Relaxed structures from a DFT study of these cases:
- bis(ethylcyclopentadienyl)ruthenium adsorbed on a full inhibitor layer of trichloro(propyl)silane (bound by Si(nPr)Cl3 → SiC3H7Cl2* + Cl*; 1.7 per nm²) on bare TiN(100)
- bis(ethylcyclopentadienyl)ruthenium adsorbed on a full inhibitor layer of trichloro(propyl)silane (bound by Si(nPr)Cl3 → SiC3H7Cl2* + Cl*; 1.7 per nm²), less one molecule per cell, on bare TiN(100)
- the reaction [Cl]* + Ru(EtCp)2 → EtCp* + [Cl]Ru(EtCp) (Ru(EtCp)2 = bis(ethylcyclopentadienyl)ruthenium) at a full inhibitor layer of trichloro(propyl)silane (bound by Si(nPr)Cl3 → SiC3H7Cl2* + Cl*; 1.7 per nm²), less one molecule per cell, on bare TiN(100)

They can include metastable forms and reference structures, such as a clean host or a free molecule. Learned potentials proposed many of the starting structures, and made any amorphous part.

A slab (C20Cl6H32N80RuSi2Ti80), relaxed in r2SCAN+rVV10 with the first 80 atoms held:
221
Lattice="13.3585 0 0 0 13.3585 0 0 0 27.5" pbc="T T F"
N 0 0 6
N 6.679 0 6
Ti 4.676 0.668 6
Ti 11.355 0.668 6
N 2.672 1.336 6
N 9.351 1.336 6
Ti 0.668 2.004 6
Ti 7.347 2.004 6
N 5.343 2.672 6
N 12.023 2.672 6
Ti 3.34 3.34 6
Ti 10.019 3.34 6
N 1.336 4.008 6
N 8.015 4.008 6
Ti 6.011 4.676 6
Ti 12.691 4.676 6
N 4.008 5.343 6
N 10.687 5.343 6
Ti 2.004 6.011 6
Ti 8.683 6.011 6
N 0 6.679 6
N 6.679 6.679 6
Ti 4.676 7.347 6
Ti 11.355 7.347 6
N 2.672 8.015 6
N 9.351 8.015 6
Ti 0.668 8.683 6
Ti 7.347 8.683 6
N 5.343 9.351 6
N 12.023 9.351 6
Ti 3.34 10.019 6
Ti 10.019 10.019 6
N 1.336 10.687 6
N 8.015 10.687 6
Ti 6.011 11.355 6
Ti 12.691 11.355 6
N 4.008 12.023 6
N 10.687 12.023 6
Ti 2.004 12.691 6
Ti 8.683 12.691 6
Ti 0 0 8.112
Ti 6.679 0 8.112
N 4.676 0.668 8.112
N 11.355 0.668 8.112
Ti 2.672 1.336 8.112
Ti 9.351 1.336 8.112
N 0.668 2.004 8.112
N 7.347 2.004 8.112
Ti 5.343 2.672 8.112
Ti 12.023 2.672 8.112
N 3.34 3.34 8.112
N 10.019 3.34 8.112
Ti 1.336 4.008 8.112
Ti 8.015 4.008 8.112
N 6.011 4.676 8.112
N 12.691 4.676 8.112
Ti 4.008 5.343 8.112
Ti 10.687 5.343 8.112
N 2.004 6.011 8.112
N 8.683 6.011 8.112
Ti 0 6.679 8.112
Ti 6.679 6.679 8.112
N 4.676 7.347 8.112
N 11.355 7.347 8.112
Ti 2.672 8.015 8.112
Ti 9.351 8.015 8.112
N 0.668 8.683 8.112
N 7.347 8.683 8.112
Ti 5.343 9.351 8.112
Ti 12.023 9.351 8.112
N 3.34 10.019 8.112
N 10.019 10.019 8.112
Ti 1.336 10.687 8.112
Ti 8.015 10.687 8.112
N 6.011 11.355 8.112
N 12.691 11.355 8.112
Ti 4.008 12.023 8.112
Ti 10.687 12.023 8.112
N 2.004 12.691 8.112
N 8.683 12.691 8.112
N 6.678 0.003 10.247
N 13.356 -0.001 10.247
Ti 4.651 0.693 10.224
Ti 11.338 0.656 10.234
Ti 0.696 2 10.221
Ti 7.35 2.015 10.242
N 5.349 2.67 10.227
N 12.024 2.667 10.242
Ti 3.358 3.322 10.234
Ti 10.009 3.354 10.24
N 1.334 4.01 10.24
Ti 6.002 4.658 10.23
Ti 12.655 4.689 10.222
N 10.685 5.345 10.239
Ti 2.018 6.007 10.238
Ti 8.71 5.983 10.237
N 0 6.677 10.243
N 6.687 6.677 10.244
Ti 4.671 7.342 10.227
Ti 11.351 7.347 10.235
N 2.666 8.014 10.241
N 9.351 8.017 10.248
Ti 0.647 8.683 10.221
Ti 7.352 8.699 10.229
N 5.345 9.35 10.241
Ti 3.341 10.011 10.224
Ti 10.039 10.036 10.241
N 1.333 10.69 10.24
Ti 12.669 11.344 10.227
Ti 6.02 11.353 10.226
N 4.009 12.025 10.242
N 10.69 12.024 10.227
Ti 2.008 12.708 10.218
Ti 8.705 12.676 10.227
N 2.671 1.337 10.267
N 9.348 1.338 10.252
N 8.011 4.006 10.256
N 4.009 5.338 10.25
N 12.02 9.348 10.27
N 8.022 10.688 10.252
Ti 0.011 0.006 12.242
Ti 12.019 2.67 12.226
Ti 1.34 3.999 12.225
Ti 6.682 6.691 12.231
Ti 13.348 6.675 12.242
Ti 2.671 8.017 12.242
Ti 9.354 8.017 12.238
Ti 5.342 9.353 12.235
Ti 1.331 10.685 12.229
Ti 4.003 12.028 12.234
Ti 6.676 13.354 12.234
N 4.682 0.653 12.347
Ti 9.338 1.34 12.309
N 0.652 2.011 12.35
N 7.345 1.993 12.347
Ti 5.339 2.645 12.328
N 3.329 3.344 12.326
Ti 8.015 4.017 12.32
N 6.015 4.693 12.289
N 12.708 4.663 12.342
Ti 4.012 5.357 12.304
N 11.355 7.348 12.346
N 0.678 8.679 12.329
N 10.018 10.009 12.336
Ti 8.003 10.683 12.309
N 12.707 11.369 12.34
Ti 10.707 12.023 12.327
N 1.999 12.674 12.338
N 8.666 12.693 12.293
N 11.369 0.678 12.352
Ti 2.664 1.332 12.437
N 10.024 3.331 12.369
Ti 10.699 5.334 12.424
N 1.999 6.012 12.377
N 8.674 6.026 12.358
N 4.679 7.357 12.372
N 7.346 8.68 12.384
Ti 12.034 9.354 12.419
N 3.337 10.02 12.383
N 6.002 11.358 12.373
C 10.696 5.348 14.606
H 1.512 5.648 14.594
H 1.307 8.286 14.701
Cl 2.627 1.301 14.828
Cl 9.215 0.938 14.942
Si 5.508 3.309 14.856
Cl 12.161 9.441 14.852
Si 10.046 12.231 14.859
H 12.451 0.381 15.036
Cl 7.557 4.122 14.983
Cl 4.363 5.196 14.983
Cl 8.221 10.998 15.004
H 10.497 7.53 15.098
H 2.932 7.616 15.076
H 10.786 3.21 15.269
H 0.648 3.207 15.381
C 10.509 6.503 15.444
C 2.106 8.235 15.445
C 10.67 4.253 15.532
C 1.106 5.391 15.561
H 2.483 9.249 15.586
H 12.476 7.03 15.723
H 13.271 12.364 15.785
H 5.377 0.598 15.963
C 0.663 4.109 15.979
C 12.822 13.339 15.991
Ru 12.332 5.507 16.168
H 0.257 0.647 16.33
H 6.917 1.225 16.526
C 5.293 2.651 16.605
C 10.648 12.152 16.648
C 5.842 1.227 16.731
C 1.029 6.289 16.687
H 4.217 2.656 16.811
C 10.335 6.144 16.827
C 1.565 7.687 16.76
H 11.082 11.154 16.766
C 10.434 4.724 16.868
H 8.25 7.934 16.924
C 11.686 13.225 17.003
H 11.184 0.836 17.093
H 0.793 8.357 17.146
H 5.773 3.325 17.323
H 9.782 12.214 17.316
C 0.284 4.211 17.352
H 2.368 7.673 17.506
H 10.358 4.117 17.76
C 0.5 5.553 17.784
H 10.575 7.994 17.83
H 7.866 6.548 17.947
C 9.976 7.084 17.928
C 8.488 7.442 17.869
H 13.243 3.41 17.957
H 12.105 13.004 17.99
C 5.581 0.619 18.104
H 5.977 12.962 18.17
H 4.509 0.578 18.309
H 8.22 8.122 18.679
H 0.324 5.942 18.776
H 6.049 1.216 18.891
H 10.222 6.636 18.895

A slab (C6Cl6H14N80Si2Ti80), relaxed in r2SCAN+rVV10 with the first 80 atoms held:
188
Lattice="13.3585 0 0 0 13.3585 0 0 0 27.5" pbc="T T F"
N 0 0 6
N 6.679 0 6
Ti 4.676 0.668 6
Ti 11.355 0.668 6
N 2.672 1.336 6
N 9.351 1.336 6
Ti 0.668 2.004 6
Ti 7.347 2.004 6
N 5.343 2.672 6
N 12.023 2.672 6
Ti 3.34 3.34 6
Ti 10.019 3.34 6
N 1.336 4.008 6
N 8.015 4.008 6
Ti 6.011 4.676 6
Ti 12.691 4.676 6
N 4.008 5.343 6
N 10.687 5.343 6
Ti 2.004 6.011 6
Ti 8.683 6.011 6
N 0 6.679 6
N 6.679 6.679 6
Ti 4.676 7.347 6
Ti 11.355 7.347 6
N 2.672 8.015 6
N 9.351 8.015 6
Ti 0.668 8.683 6
Ti 7.347 8.683 6
N 5.343 9.351 6
N 12.023 9.351 6
Ti 3.34 10.019 6
Ti 10.019 10.019 6
N 1.336 10.687 6
N 8.015 10.687 6
Ti 6.011 11.355 6
Ti 12.691 11.355 6
N 4.008 12.023 6
N 10.687 12.023 6
Ti 2.004 12.691 6
Ti 8.683 12.691 6
Ti 0 0 8.112
Ti 6.679 0 8.112
N 4.676 0.668 8.112
N 11.355 0.668 8.112
Ti 2.672 1.336 8.112
Ti 9.351 1.336 8.112
N 0.668 2.004 8.112
N 7.347 2.004 8.112
Ti 5.343 2.672 8.112
Ti 12.023 2.672 8.112
N 3.34 3.34 8.112
N 10.019 3.34 8.112
Ti 1.336 4.008 8.112
Ti 8.015 4.008 8.112
N 6.011 4.676 8.112
N 12.691 4.676 8.112
Ti 4.008 5.343 8.112
Ti 10.687 5.343 8.112
N 2.004 6.011 8.112
N 8.683 6.011 8.112
Ti 0 6.679 8.112
Ti 6.679 6.679 8.112
N 4.676 7.347 8.112
N 11.355 7.347 8.112
Ti 2.672 8.015 8.112
Ti 9.351 8.015 8.112
N 0.668 8.683 8.112
N 7.347 8.683 8.112
Ti 5.343 9.351 8.112
Ti 12.023 9.351 8.112
N 3.34 10.019 8.112
N 10.019 10.019 8.112
Ti 1.336 10.687 8.112
Ti 8.015 10.687 8.112
N 6.011 11.355 8.112
N 12.691 11.355 8.112
Ti 4.008 12.023 8.112
Ti 10.687 12.023 8.112
N 2.004 12.691 8.112
N 8.683 12.691 8.112
N 6.677 0.004 10.248
Ti 4.65 0.692 10.222
Ti 11.345 0.656 10.233
Ti 0.695 1.999 10.224
Ti 7.349 2.018 10.241
N 5.346 2.67 10.228
N 12.024 2.668 10.244
Ti 3.35 3.323 10.235
Ti 10 3.328 10.233
N 1.338 4.009 10.247
Ti 6.001 4.654 10.229
Ti 12.684 4.678 10.222
N 10.685 5.346 10.243
Ti 2.017 6.006 10.234
Ti 8.679 5.992 10.227
N 0.001 6.677 10.242
N 6.682 6.679 10.241
Ti 4.679 7.338 10.226
Ti 11.36 7.374 10.217
N 2.669 8.014 10.242
N 9.35 8.017 10.246
Ti 0.647 8.684 10.217
Ti 7.353 8.703 10.229
N 5.345 9.35 10.24
Ti 3.343 10.014 10.223
Ti 10.036 10.035 10.235
N 1.334 10.69 10.245
Ti 12.669 11.335 10.229
Ti 6.019 11.353 10.226
N 4.009 12.026 10.242
N 10.691 12.024 10.227
Ti 2.007 12.711 10.22
Ti 8.707 12.68 10.228
N 2.67 1.337 10.27
N 9.348 1.332 10.251
N 8.01 4.006 10.253
N 4.009 5.337 10.253
N 12.022 9.352 10.27
N 8.022 10.69 10.253
N 13.356 13.354 10.251
Ti 12.017 2.673 12.233
Ti 1.337 4.007 12.244
Ti 10.683 5.339 12.233
Ti 6.686 6.689 12.234
Ti 13.357 6.681 12.239
Ti 2.676 8.012 12.233
Ti 9.355 8.02 12.239
Ti 5.343 9.353 12.236
Ti 1.329 10.678 12.235
Ti 4.002 12.028 12.235
Ti 6.679 13.355 12.236
Ti 0.011 0.005 12.251
N 4.683 0.655 12.344
N 11.371 0.676 12.342
Ti 9.344 1.344 12.318
N 0.652 2.01 12.343
N 7.346 1.992 12.347
Ti 5.342 2.647 12.332
N 3.33 3.345 12.318
Ti 8.015 4.016 12.325
N 6.015 4.694 12.285
Ti 4.009 5.358 12.316
N 11.349 7.328 12.327
N 0.684 8.677 12.332
N 10.018 10.007 12.327
Ti 7.999 10.686 12.315
Ti 10.709 12.014 12.328
N 2 12.676 12.342
N 8.666 12.695 12.287
N 10.026 3.343 12.379
N 12.689 4.676 12.38
N 2 6.014 12.382
N 8.688 6.023 12.364
N 4.68 7.357 12.366
N 7.347 8.682 12.382
N 3.338 10.018 12.38
N 6.001 11.359 12.369
N 12.703 11.358 12.351
Ti 2.665 1.335 12.462
Ti 12.027 9.34 12.466
Cl 2.652 1.367 14.812
Cl 12.061 9.203 14.81
Si 10.044 12.228 14.841
H 12.636 0.034 14.879
Cl 9.316 0.966 14.928
Si 5.522 3.332 14.853
Cl 7.596 4.143 14.944
Cl 4.327 5.183 14.957
Cl 8.181 11.062 14.975
H 13.264 11.898 15.595
C 12.99 12.934 15.816
H 5.452 0.611 15.927
H 0.524 0.121 16.117
H 7.002 1.262 16.435
C 5.357 2.658 16.594
C 10.701 12.075 16.592
C 5.937 1.242 16.683
H 11 11.027 16.701
H 4.289 2.643 16.832
C 11.892 13 16.876
H 11.541 0.673 16.971
H 5.846 3.329 17.308
H 9.886 12.256 17.301
H 12.319 12.733 17.847
C 5.746 0.617 18.059
H 6.161 12.966 18.096
H 4.685 0.556 18.312
H 6.239 1.213 18.829

A slab (C13Cl5H23N80Si2Ti80), relaxed in r2SCAN+rVV10 with the first 80 atoms held:
203
Lattice="13.3585 0 0 0 13.3585 0 0 0 27.5" pbc="T T F"
N 0 0 6
N 6.679 0 6
Ti 4.676 0.668 6
Ti 11.355 0.668 6
N 2.672 1.336 6
N 9.351 1.336 6
Ti 0.668 2.004 6
Ti 7.347 2.004 6
N 5.343 2.672 6
N 12.023 2.672 6
Ti 3.34 3.34 6
Ti 10.019 3.34 6
N 1.336 4.008 6
N 8.015 4.008 6
Ti 6.011 4.676 6
Ti 12.691 4.676 6
N 4.008 5.343 6
N 10.687 5.343 6
Ti 2.004 6.011 6
Ti 8.683 6.011 6
N 0 6.679 6
N 6.679 6.679 6
Ti 4.676 7.347 6
Ti 11.355 7.347 6
N 2.672 8.015 6
N 9.351 8.015 6
Ti 0.668 8.683 6
Ti 7.347 8.683 6
N 5.343 9.351 6
N 12.023 9.351 6
Ti 3.34 10.019 6
Ti 10.019 10.019 6
N 1.336 10.687 6
N 8.015 10.687 6
Ti 6.011 11.355 6
Ti 12.691 11.355 6
N 4.008 12.023 6
N 10.687 12.023 6
Ti 2.004 12.691 6
Ti 8.683 12.691 6
Ti 0 0 8.112
Ti 6.679 0 8.112
N 4.676 0.668 8.112
N 11.355 0.668 8.112
Ti 2.672 1.336 8.112
Ti 9.351 1.336 8.112
N 0.668 2.004 8.112
N 7.347 2.004 8.112
Ti 5.343 2.672 8.112
Ti 12.023 2.672 8.112
N 3.34 3.34 8.112
N 10.019 3.34 8.112
Ti 1.336 4.008 8.112
Ti 8.015 4.008 8.112
N 6.011 4.676 8.112
N 12.691 4.676 8.112
Ti 4.008 5.343 8.112
Ti 10.687 5.343 8.112
N 2.004 6.011 8.112
N 8.683 6.011 8.112
Ti 0 6.679 8.112
Ti 6.679 6.679 8.112
N 4.676 7.347 8.112
N 11.355 7.347 8.112
Ti 2.672 8.015 8.112
Ti 9.351 8.015 8.112
N 0.668 8.683 8.112
N 7.347 8.683 8.112
Ti 5.343 9.351 8.112
Ti 12.023 9.351 8.112
N 3.34 10.019 8.112
N 10.019 10.019 8.112
Ti 1.336 10.687 8.112
Ti 8.015 10.687 8.112
N 6.011 11.355 8.112
N 12.691 11.355 8.112
Ti 4.008 12.023 8.112
Ti 10.687 12.023 8.112
N 2.004 12.691 8.112
N 8.683 12.691 8.112
N 6.677 0.001 10.246
N 13.356 0.002 10.244
Ti 4.649 0.692 10.219
Ti 11.343 0.662 10.23
N 9.349 1.337 10.248
Ti 0.691 1.998 10.22
Ti 7.346 2.011 10.234
N 5.345 2.671 10.219
N 12.023 2.673 10.246
Ti 3.351 3.327 10.234
Ti 9.997 3.339 10.241
N 1.337 4.009 10.247
Ti 6.008 4.656 10.24
Ti 12.684 4.686 10.228
Ti 2.021 6.004 10.235
Ti 8.683 6.017 10.24
N 13.355 6.678 10.238
Ti 4.681 7.338 10.237
Ti 11.326 7.354 10.217
N 2.676 8.01 10.243
Ti 0.67 8.671 10.221
Ti 7.376 8.687 10.231
N 5.351 9.347 10.243
N 12.021 9.352 10.239
Ti 3.338 10.013 10.219
Ti 10.006 10.018 10.244
N 1.332 10.689 10.239
Ti 6.022 11.349 10.224
Ti 12.672 11.362 10.226
N 4.01 12.023 10.24
N 10.689 12.018 10.226
Ti 2.009 12.706 10.212
Ti 8.715 12.686 10.227
N 2.668 1.337 10.267
N 8.01 4.01 10.259
N 4.014 5.337 10.26
N 10.68 5.341 10.255
N 6.683 6.678 10.257
N 9.351 8.017 10.264
N 8.017 10.692 10.251
Ti 0.008 0.002 12.241
Ti 12.018 2.68 12.235
Ti 1.34 4.005 12.243
Ti 0.002 6.675 12.24
Ti 2.671 8.012 12.239
Ti 5.334 9.355 12.233
Ti 12.034 9.35 12.233
Ti 1.334 10.683 12.227
Ti 4.004 12.029 12.231
Ti 6.678 13.354 12.233
N 4.674 0.649 12.345
N 11.374 0.677 12.341
Ti 9.354 1.343 12.309
N 0.647 2.012 12.331
N 7.342 1.981 12.327
Ti 5.318 2.632 12.315
N 3.325 3.34 12.32
Ti 8.003 3.995 12.332
N 6.017 4.686 12.302
Ti 10.668 5.347 12.27
Ti 4.021 5.357 12.324
Ti 6.706 6.695 12.269
N 11.372 7.354 12.296
N 7.343 8.698 12.35
N 10.028 10.022 12.332
Ti 8.004 10.691 12.305
Ti 10.713 12.015 12.331
N 1.998 12.672 12.331
N 8.67 12.702 12.287
N 10.022 3.34 12.381
N 12.687 4.677 12.384
N 2.003 6.011 12.387
N 8.687 6.014 12.364
N 4.683 7.357 12.381
N 0.671 8.681 12.373
N 3.339 10.017 12.382
N 12.706 11.349 12.374
N 5.998 11.359 12.363
Ti 2.653 1.328 12.452
Ti 9.366 8.012 12.467
H 12.479 6.652 14.406
H 10.053 9.182 14.725
Cl 2.529 1.32 14.809
Si 5.459 3.189 14.838
C 9.694 8.16 14.766
H 12.33 9.171 14.825
Si 10.034 12.268 14.849
Cl 7.571 3.773 14.934
Cl 9.438 1.01 14.959
Cl 4.382 5.114 15.001
Cl 8.086 11.276 14.99
H 12.944 12.355 14.952
H 7.503 8.521 15.08
C 10.519 7.066 15.237
C 8.347 7.855 15.171
C 12.013 7.064 15.327
H 0.344 8.408 15.626
C 12.611 8.439 15.595
H 5.278 0.438 15.719
C 9.672 6.118 15.806
C 8.343 6.613 15.779
C 13.169 12.259 16.021
H 12.321 6.37 16.113
H 9.989 5.181 16.247
H 7.474 6.118 16.183
H 0.007 11.199 16.206
H 0.724 12.82 16.217
H 6.857 0.985 16.264
C 5.791 0.989 16.517
C 5.27 2.432 16.541
H 12.242 8.838 16.542
C 10.688 12.015 16.598
H 11.864 0.469 16.707
H 10.821 10.935 16.735
H 4.208 2.445 16.8
C 12.005 12.755 16.872
H 5.805 3.03 17.286
H 9.911 12.324 17.305
C 5.577 0.266 17.841
H 5.963 12.604 17.803
H 12.263 12.645 17.93
H 4.513 0.218 18.085
H 6.082 0.788 18.657
